Relaxed surfaces of Hf2Sb (P4/nmm)

Miller indices refer to the conventional cell with roughly a = 4.1 Å, c = 7.7 Å. A slab's termination, or an adsorbate's site, needn't be the most stable one. Unless it was free, the lattice is the bulk crystal's, which may come from another functional.

A (001) slab (8 Hf and 4 Sb atoms), relaxed in PBEsol:
12
Lattice="4.0296 0 0 0 4.0296 0 0 0 28.588" pbc="T T F"
Sb 3.022 3.022 7.938
Hf 1.007 1.007 8.033
Hf 3.022 1.007 10.311
Hf 1.007 3.022 10.311
Sb 1.007 1.007 12.487
Hf 3.022 3.022 13.241
Hf 1.007 1.007 15.347
Sb 3.022 3.022 16.101
Hf 3.022 1.007 18.277
Hf 1.007 3.022 18.277
Sb 1.007 1.007 20.65
Hf 3.022 3.022 20.555

A (111) slab (20 Hf and 10 Sb atoms), relaxed in PBEsol:
30
Lattice="5.6987 0 0 2.8493 8.3785 0 0 0 26.9351" pbc="T T F"
Sb 5.699 0.941 7.394
Hf 2.849 1.341 8.135
Hf 4.316 6.825 8.13
Hf 7.081 6.825 8.13
Sb 2.849 4.215 8.369
Hf 5.699 3.581 8.614
Hf 5.699 0.299 10.343
Sb 5.699 8.076 10.393
Hf 4.273 5.542 10.773
Hf 7.125 5.542 10.773
Hf 2.849 2.536 11.024
Sb 5.699 3.014 11.381
Sb 2.849 7.027 12.897
Hf 5.699 7.625 13.228
Hf 4.276 4.502 13.468
Hf 7.121 4.502 13.468
Hf 5.699 1.38 13.707
Sb 2.849 1.978 14.038
Sb 5.699 5.991 15.554
Hf 2.849 6.469 15.911
Hf 1.426 3.463 16.162
Hf 4.273 3.463 16.162
Sb 5.699 0.929 16.542
Hf 2.849 0.327 16.592
Hf 5.699 5.424 18.321
Sb 2.849 4.79 18.566
Hf 1.382 2.18 18.805
Hf 4.316 2.18 18.805
Hf 2.849 7.664 18.8
Sb 5.699 8.064 19.541

A (112) slab (20 Hf and 10 Sb atoms), relaxed in PBEsol:
30
Lattice="5.6987 0 0 0 9.724 0 0 0 25.272" pbc="T T F"
Sb 2.849 2.365 7.603
Hf 0 2.287 7.866
Sb 2.849 7.625 7.932
Hf 1.391 5.05 8.069
Hf 4.308 5.05 8.069
Hf 0 7.764 8.819
Hf 2.849 0.112 9.806
Sb 0 0.548 10.167
Hf 1.435 3.12 10.318
Hf 4.263 3.12 10.318
Sb 0 5.634 10.626
Hf 2.849 6.24 10.616
Hf 0 8.085 12.025
Sb 2.849 8.474 12.489
Hf 1.427 1.375 12.636
Hf 4.272 1.375 12.636
Sb 2.849 3.999 12.783
Hf 0 4.388 13.247
Sb 0 6.839 14.645
Hf 2.849 6.233 14.656
Hf 1.435 9.353 14.954
Hf 4.263 9.353 14.954
Sb 0 2.201 15.105
Hf 2.849 2.638 15.466
Hf 0 4.71 16.453
Hf 1.391 7.423 17.203
Hf 4.308 7.423 17.203
Sb 2.849 4.848 17.34
Hf 0 0.462 17.406
Sb 2.849 0.385 17.669

A (110) slab (20 Hf and 10 Sb atoms), relaxed in PBEsol with the first 12 atoms held:
30
Lattice="5.6987 0 0 0 7.8791 0 0 0 27.8221" pbc="T T F"
Sb 2.849 2.15 11.774
Hf 0 2.854 11.774
Hf 2.849 5.025 11.774
Sb 0 5.729 11.774
Hf 1.425 0 13.199
Hf 4.274 0 13.199
Sb 0 2.15 14.623
Hf 2.849 2.854 14.623
Hf 0 5.025 14.623
Sb 2.849 5.729 14.623
Hf 1.425 0 16.048
Hf 4.274 0 16.048
Hf 1.425 0 7.518
Hf 4.274 0 7.518
Sb 0 2.302 8.71
Sb 2.849 5.577 8.71
Hf 2.849 2.65 9.02
Hf 0 5.23 9.02
Hf 1.425 0 10.334
Hf 4.274 0 10.334
Sb 2.849 2.097 17.399
Sb 0 5.782 17.399
Hf 0 2.871 17.531
Hf 2.849 5.008 17.531
Hf 1.425 0 19.051
Hf 4.274 0 19.051
Hf 2.849 2.92 20.03
Hf 0 4.959 20.03
Sb 0 2.144 20.487
Sb 2.849 5.735 20.487
